Relaxed structures from a DFT study of interstitial H near the interface of nitrided SiO2 on the polar faces of 4H-SiC

They can include metastable forms and reference structures, such as a clean host or a free molecule. Learned potentials proposed many of the starting structures, and made any amorphous part.

A periodic cell (C166H7N26O124Si244, charge +1), relaxed in HSE06:
567
Lattice="10.6704 11.089 0 -11.524 11.089 0 -0.4669 -0.38 26.8402" pbc="T T T"
C -3.532 11.786 0.565
C 7.563 11.788 0.562
C 3.288 7.292 0.707
C 0.205 7.944 0.698
C -9.492 13.148 0.731
C 1.607 13.149 0.735
C 2.863 18.378 0.709
C -0.22 19.03 0.695
C -0.967 2.938 0.82
C -4.76 6.516 0.77
C -1.392 14.026 0.825
C -5.186 17.605 0.767
C 1.215 5.058 0.886
N -2.722 8.786 0.918
N 8.374 8.785 0.914
N -5.689 9.564 0.899
N 5.405 9.567 0.896
N -0.551 10.969 0.927
N 10.545 10.968 0.922
C 0.789 16.146 0.892
N -1.849 5.823 1.035
N -8.645 10.247 0.967
N 2.451 10.249 0.97
N -6.515 12.464 0.952
N 4.581 12.466 0.954
N -4.426 14.695 0.999
N 6.669 14.697 0.999
N -7.328 15.372 1
N 3.768 15.372 1.005
N -2.275 16.91 1.036
Si -6.069 7.852 1.308
Si 5.027 7.854 1.303
Si -1.05 9.287 1.32
Si -3.992 10.006 1.28
Si 7.104 10.007 1.275
Si -1.792 12.221 1.332
Si 9.304 12.222 1.327
Si 1.566 19.637 1.349
Si -1.477 20.374 1.313
Si 0.766 3.331 1.442
Si 2.946 5.517 1.443
Si -3.051 7.076 1.425
Si 1.991 8.55 1.35
Si -6.956 10.757 1.387
Si 4.139 10.758 1.388
Si -9.945 11.412 1.377
Si 1.152 11.413 1.383
Si -4.839 12.989 1.371
Si 6.256 12.991 1.371
Si -7.763 13.677 1.383
Si 3.334 13.677 1.39
Si 0.341 14.419 1.449
Si 2.52 16.605 1.449
Si -3.477 18.164 1.423
Si -2.321 4.136 1.453
Si -0.161 6.249 1.486
Si -2.746 15.223 1.456
Si -5.68 15.866 1.456
Si 5.416 15.866 1.46
Si -0.587 17.336 1.488
C -6.104 7.772 3.221
C 4.992 7.774 3.215
C 1.99 8.498 3.247
C -0.971 9.239 3.232
C -3.968 10.029 3.207
C 7.128 10.03 3.201
C -1.839 12.222 3.236
C 9.256 12.222 3.229
C 1.565 19.584 3.246
C -1.398 20.326 3.225
C 0.746 3.333 3.308
C -2.267 4.088 3.319
C 2.881 5.565 3.31
C -0.121 6.288 3.336
C -3.12 7.057 3.299
C -6.955 10.732 3.271
C 4.14 10.734 3.272
C -9.946 11.467 3.266
C 1.151 11.469 3.273
C -4.812 12.944 3.262
C 6.283 12.946 3.262
C -7.811 13.68 3.277
C 3.285 13.68 3.284
C 0.32 14.422 3.317
C -2.692 15.175 3.322
C -5.667 15.917 3.321
C 5.428 15.917 3.326
C 2.455 16.653 3.317
C -0.546 17.375 3.339
C -3.546 18.145 3.298
Si 0.299 1.605 3.895
Si 2.453 3.83 3.923
Si -0.55 4.561 3.934
Si -3.541 5.329 3.937
Si 4.582 6.064 3.914
Si 1.589 6.788 3.919
Si -1.409 7.539 3.919
Si -4.4 8.299 3.877
Si 6.697 8.299 3.869
Si -7.388 9.005 3.877
Si 3.707 9.006 3.875
Si 0.721 9.741 3.891
Si -2.26 10.487 3.864
Si 8.838 10.487 3.854
Si -5.248 11.228 3.893
Si 5.849 11.23 3.891
Si -8.238 11.958 3.904
Si 2.858 11.96 3.911
Si -0.127 12.694 3.905
Si -3.116 13.44 3.906
Si 7.98 13.442 3.901
Si -6.097 14.177 3.909
Si 4.998 14.178 3.917
Si 2.026 14.918 3.933
Si -0.976 15.649 3.939
Si -3.967 16.417 3.935
Si 4.155 17.152 3.924
Si 1.164 17.875 3.923
Si -1.835 18.626 3.917
Si 0.295 20.827 3.883
C 0.299 1.608 5.786
C 2.446 3.835 5.805
C -0.55 4.57 5.812
C -3.543 5.326 5.816
C 4.578 6.065 5.8
C 1.585 6.793 5.807
C -1.412 7.54 5.805
C -4.405 8.284 5.785
C 6.692 8.284 5.776
C -7.387 9.004 5.784
C 3.708 9.005 5.781
C 0.726 9.742 5.791
C -2.262 10.483 5.772
C 8.834 10.481 5.759
C -5.25 11.226 5.793
C 5.847 11.228 5.79
C -8.235 11.962 5.796
C 2.86 11.965 5.806
C -0.128 12.699 5.799
C -3.113 13.439 5.8
C 7.983 13.441 5.793
C -6.092 14.181 5.797
C 4.999 14.183 5.808
C 2.018 14.924 5.819
C -0.976 15.658 5.821
C -3.966 16.412 5.816
C 4.149 17.153 5.812
C 1.16 17.88 5.814
C -1.836 18.625 5.805
C 0.3 20.825 5.78
Si 0.735 3.336 6.41
Si -2.266 4.085 6.409
Si 2.873 5.564 6.415
Si -0.13 6.306 6.413
Si -3.12 7.051 6.425
Si -6.105 7.785 6.426
Si 4.991 7.785 6.416
Si 2.006 8.514 6.425
Si -0.981 9.26 6.419
Si -3.97 10 6.414
Si 7.127 10.001 6.404
Si -6.957 10.729 6.416
Si 4.14 10.729 6.414
Si -9.944 11.46 6.398
Si 1.154 11.465 6.417
Si -1.835 12.201 6.408
Si 9.261 12.2 6.393
Si -4.819 12.946 6.419
Si 6.278 12.95 6.42
Si -7.798 13.689 6.412
Si 3.294 13.689 6.43
Si 0.308 14.424 6.423
Si -2.691 15.17 6.415
Si -5.676 15.913 6.418
Si 5.423 15.913 6.429
Si 2.446 16.653 6.429
Si -0.553 17.393 6.418
Si -3.549 18.141 6.415
Si 1.582 19.604 6.424
Si -1.408 20.35 6.407
C -1.41 1.107 8.272
C 0.735 3.338 8.292
C -2.273 4.092 8.282
C -5.252 4.823 8.319
C 2.875 5.565 8.293
C -0.136 6.312 8.289
C -3.119 7.048 8.318
C -6.108 7.779 8.32
C 4.989 7.779 8.307
C -9.088 8.514 8.324
C 2.003 8.514 8.322
C -0.98 9.264 8.313
C -3.971 9.998 8.311
C 7.125 9.998 8.298
C -6.958 10.728 8.315
C 4.139 10.727 8.31
C -9.94 11.455 8.279
C 1.157 11.466 8.307
C -1.833 12.2 8.294
C -4.82 12.948 8.31
C 6.277 12.954 8.308
C -7.792 13.693 8.291
C 3.294 13.693 8.318
C 0.306 14.43 8.312
C -2.696 15.174 8.296
C -5.683 15.913 8.306
C 2.445 16.65 8.315
C -0.555 17.398 8.303
C -3.548 18.139 8.307
C -1.407 20.355 8.301
Si -1.006 2.841 8.861
Si -3.967 3.595 8.935
Si 1.161 5.099 8.886
Si -1.831 5.807 8.932
Si -4.826 6.548 8.947
Si 6.266 6.549 8.932
Si -2.687 8.774 8.942
Si 8.41 8.779 8.927
Si -5.678 9.497 8.95
Si 5.42 9.495 8.938
Si -11.641 10.99 8.927
Si -0.545 10.983 8.943
Si -3.536 11.72 8.941
Si 7.558 11.721 8.927
Si -6.53 12.455 8.936
Si 4.571 12.453 8.936
Si -9.491 13.169 8.883
Si 1.591 13.184 8.928
Si -1.42 13.929 8.89
Si -4.407 14.68 8.917
Si -7.387 15.417 8.941
Si 0.736 16.174 8.912
Si -2.264 16.902 8.912
Si -0.133 19.125 8.932
Si -7.81 7.278 8.963
Si 3.285 7.28 8.95
Si 0.29 8.023 8.95
Si -8.667 10.239 8.952
Si 2.432 10.235 8.951
Si 3.718 15.418 8.957
C -1.014 2.84 10.709
C 1.161 5.111 10.746
C -9.479 13.157 10.743
C -3.96 3.6 10.829
C -1.827 5.804 10.833
C -4.823 6.547 10.843
C -2.685 8.782 10.835
C 8.414 8.787 10.821
C 5.417 9.481 10.837
C -11.633 11.002 10.831
C -0.536 10.992 10.847
C -3.53 11.728 10.845
C 7.562 11.726 10.823
C -6.534 12.455 10.832
C 4.566 12.451 10.826
C 1.588 13.186 10.824
C -1.429 13.935 10.762
C -4.415 14.685 10.809
C -7.388 15.419 10.849
C 0.731 16.187 10.799
C -2.263 16.902 10.815
C -5.257 17.635 10.828
C -0.144 19.136 10.839
C -7.821 7.264 10.877
C 3.277 7.27 10.856
C 0.277 8.02 10.859
C -5.684 9.485 10.851
C -8.673 10.232 10.864
C 2.429 10.228 10.856
C 3.721 15.418 10.865
Si 0.73 3.337 11.136
Si 0.285 14.443 11.289
Si -1.39 1.153 11.426
Si -2.231 4.068 11.433
Si -3.108 7.05 11.435
Si 7.118 10.007 11.442
Si 4.146 10.721 11.449
Si -4.831 12.959 11.435
Si 6.275 12.964 11.433
Si -2.707 15.16 11.361
Si -0.554 17.416 11.41
Si -3.551 18.153 11.414
Si -5.228 4.825 11.48
Si 2.836 5.543 11.484
Si -0.124 6.278 11.486
Si -6.109 7.752 11.498
Si 4.979 7.754 11.483
Si -9.107 8.503 11.481
Si 1.983 8.494 11.478
Si -0.983 9.279 11.476
Si -3.978 10 11.457
Si -6.958 10.728 11.46
Si -9.935 11.488 11.498
Si 1.168 11.465 11.501
Si -1.807 12.226 11.458
Si -7.824 13.69 11.456
Si 3.294 13.687 11.46
Si -5.681 15.917 11.463
Si 2.428 16.622 11.513
Si -1.413 20.39 11.46
C 0.734 3.33 12.859
C 0.243 14.484 13.114
C -1.368 1.182 13.323
C -2.192 4.054 13.349
C -3.1 7.062 13.298
C -3.989 10.013 13.343
C 7.114 10.016 13.328
C 4.155 10.698 13.335
C -4.836 12.981 13.304
C 6.265 12.974 13.301
C 3.292 13.679 13.343
C -2.711 15.165 13.293
C -3.548 18.167 13.278
C -5.187 4.833 13.395
C 2.814 5.502 13.421
C -0.131 6.253 13.438
C -6.129 7.722 13.42
C 4.961 7.72 13.404
C -9.132 8.481 13.365
C 1.967 8.477 13.361
C -0.989 9.313 13.384
C -6.961 10.715 13.35
C 1.193 11.474 13.449
C -1.77 12.261 13.369
C -7.839 13.702 13.363
C -5.648 15.927 13.379
C -0.58 17.431 13.388
C -1.419 20.426 13.368
C -9.933 11.506 13.487
Si -1.005 15.684 13.542
C 2.404 16.563 13.466
Si 0.358 1.844 13.884
Si -2.685 2.364 13.917
Si 2.207 3.737 13.877
Si -0.373 4.383 13.889
Si -3.426 5.335 13.921
Si -7.412 8.986 13.925
Si 3.68 8.978 13.918
Si 8.802 10.575 13.931
Si -5.269 11.255 13.944
Si 5.839 11.253 13.936
Si -3.117 13.44 13.918
Si -3.924 16.458 13.895
Si -1.891 18.728 13.933
Si -1.421 7.582 13.955
Si -4.396 8.265 13.971
Si 6.68 8.282 13.956
Si -2.298 10.548 13.955
Si -8.191 11.981 14.001
Si 2.938 11.952 13.982
Si -0.005 12.839 13.977
Si -6.112 14.22 13.986
Si 5.013 14.213 13.983
Si 1.881 14.763 13.974
Si -6.53 5.963 14.07
Si 4.53 5.966 14.05
Si 1.561 6.731 14.08
Si -10.384 9.746 14.061
Si 0.721 9.726 14.053
Si 1.153 17.823 14.074
C 0.733 3.3 15.173
H 6.707 8.266 15.436
C 0.89 13.825 15.419
O -3.129 5.457 15.531
H -4.382 8.263 15.451
O -7.621 8.949 15.546
O 3.483 8.941 15.538
O -3.558 16.529 15.492
O -2.698 2.194 15.554
O 8.567 10.743 15.567
O -2.555 10.754 15.584
O 3.255 12.025 15.601
O -7.884 12.065 15.622
O -3.127 13.303 15.556
N -2.029 18.857 15.645
O 4.544 5.678 15.688
N -1.59 7.781 15.665
N -5.222 11.521 15.681
N 5.896 11.5 15.677
N -6.155 14.203 15.743
N 4.95 14.189 15.742
O 4.139 16.761 15.707
N 0.734 9.431 15.799
H 0.153 14.528 15.827
N 1.206 17.882 15.841
N 0.296 20.503 15.802
N 1.634 6.801 15.857
Si 7.513 11.848 16.184
Si -3.605 11.865 16.191
H 1.376 13.318 16.247
H 0.717 3.271 16.261
Si -8.975 8.44 16.274
Si 2.128 8.445 16.28
Si 4.652 12.547 16.282
Si -6.472 12.567 16.288
Si -2.098 6.322 16.428
Si -2.505 17.373 16.385
O -1.109 16.486 16.562
O -0.726 5.449 16.689
Si -0.616 8.778 16.691
Si -6.514 15.591 16.731
Si 4.607 15.577 16.74
Si -1.057 19.851 16.686
Si 0.617 6.263 17.178
Si 0.193 17.326 17.152
O -4.949 5.163 17.711
O -2.861 6.767 17.749
O 0.035 7.689 17.714
O -5.39 16.272 17.689
O -3.229 17.763 17.74
O -0.438 18.725 17.69
O -8.544 8.417 17.802
O 2.574 8.464 17.806
O -1.318 9.696 17.82
O -3.614 11.985 17.765
O 7.505 11.959 17.761
O -7.593 15.025 17.841
O 3.518 15.01 17.841
O -1.734 20.768 17.826
O -6.619 12.614 17.9
O 4.493 12.6 17.894
Si -4.202 6.339 18.527
Si -4.605 17.419 18.508
O 1.162 5.662 18.604
O 0.713 16.727 18.585
O -5.123 7.66 18.694
O 6.051 7.688 18.659
O 0.28 0.651 18.822
O -0.095 11.718 18.804
Si -7.527 13.677 18.755
Si 3.595 13.665 18.758
O -9.009 13.071 18.946
O 2.115 13.06 18.96
Si -1.062 10.475 19.209
Si -1.502 21.555 19.217
Si -8.636 8.85 19.34
O -5.041 10.324 19.296
O 6.035 10.34 19.297
Si -3.891 11.472 19.265
Si 7.207 11.466 19.262
Si 2.493 8.848 19.356
O -9.03 10.415 19.361
O 2.124 10.418 19.434
Si -9.801 11.827 19.56
Si 1.324 11.818 19.582
Si -5.555 8.832 19.726
Si 5.575 8.828 19.712
O 8.576 10.815 19.767
O -2.496 10.87 19.762
O -3.637 5.803 19.932
O 3.986 8.72 19.94
O -7.148 8.774 19.945
O -4.074 16.882 19.926
Si 0.694 6.375 20.029
Si 0.254 17.451 20.016
O -0.942 6.208 20.125
O 1.45 7.832 20.08
O -4.121 12.805 20.14
O 7.008 12.807 20.132
O -1.378 17.277 20.117
O 0.998 18.913 20.059
O -6.913 13.871 20.225
O 4.215 13.869 20.223
O -0.367 9.824 20.559
O -0.794 20.91 20.562
Si -2.275 5.504 20.754
Si -2.715 16.582 20.753
O -2.156 3.876 20.85
O -2.599 14.955 20.854
O -4.897 8.46 21.143
O 6.249 8.461 21.123
O -10.098 11.959 21.158
O 0.983 11.971 21.169
Si -3.164 2.697 21.334
Si -3.614 13.782 21.338
O 1.199 5.667 21.4
O 0.77 16.754 21.388
Si -6.401 13.696 21.746
Si 4.718 13.694 21.747
Si -10.878 10.688 21.828
Si 0.21 10.69 21.831
O -4.983 14.467 21.888
O 6.136 14.465 21.887
O -3.477 10.405 22.147
O -2.519 6.099 22.225
O 7.628 10.414 22.164
O -6.085 12.162 22.177
O 5.031 12.158 22.169
O -2.952 17.188 22.22
O -2.443 1.831 22.498
Si -4.482 9.201 22.499
Si 6.628 9.2 22.491
O -2.892 12.913 22.5
O -0.559 0.062 22.772
O -9.826 9.928 22.798
O 1.263 9.932 22.8
O -0.999 11.147 22.772
O -7.535 14.208 22.758
O 3.582 14.202 22.758
Si 1.297 5.778 23.005
Si -2.557 11.41 23.001
Si 8.556 11.418 23.008
Si 0.872 16.859 22.995
O 5.338 9.804 23.243
O -5.755 9.817 23.27
O -3.748 8.142 23.424
O 7.352 8.143 23.426
O 1.842 4.367 23.536
Si -3.358 6.593 23.492
O 2.343 6.917 23.462
Si 4.873 11.314 23.54
O 1.425 15.447 23.514
Si -3.785 17.681 23.491
O 1.913 17.999 23.461
Si -6.231 11.325 23.554
O -4.691 5.698 23.691
O -5.119 16.787 23.69
O -0.088 6.111 23.757
O -0.512 17.184 23.752
O -7.788 11.297 23.893
O 3.313 11.298 23.874
Si 3.189 3.662 24.04
Si 2.771 14.747 24.033
Si -9.059 10.359 24.166
Si 2.042 10.364 24.161
O -2.911 11.092 24.565
O 8.207 11.103 24.573
O -6.514 7.315 24.687
O 4.586 7.315 24.693
O 4.2 4.682 24.783
Si -5.803 5.864 24.839
Si 5.295 5.863 24.84
O -2.451 6.537 24.808
Si -8.109 7.519 24.799
Si 2.992 7.525 24.8
O 5.726 11.936 24.789
O -5.378 11.957 24.799
O 3.773 15.771 24.78
O -2.873 17.621 24.803
O -8.546 9.049 24.931
O 2.561 9.056 24.929
Si -0.968 6.048 25.112
O -10.009 11.229 25.132
O 1.099 11.232 25.134
O -8.875 13.63 25.075
O 2.226 13.633 25.073
Si -1.391 17.131 25.109
O -0.047 2.169 25.233
O -0.468 13.256 25.237
O -2.819 2.359 25.369
O -3.237 13.441 25.371
O -1.121 4.471 25.491
Si -3.915 11.946 25.524
Si 7.185 11.947 25.523
O -1.545 15.556 25.495
Si 1.43 1.658 25.692
Si 1.011 12.749 25.695
Si -1.36 2.911 25.843
Si -1.781 13.996 25.847
O 2.542 6.72 26.144
O -0.298 7.139 26.147
O 2.121 17.801 26.145
O -0.72 18.221 26.144
O -4.994 5.875 26.23
O -5.416 16.962 26.229
H 0.786 4.685 26.637
H 0.362 15.77 26.643
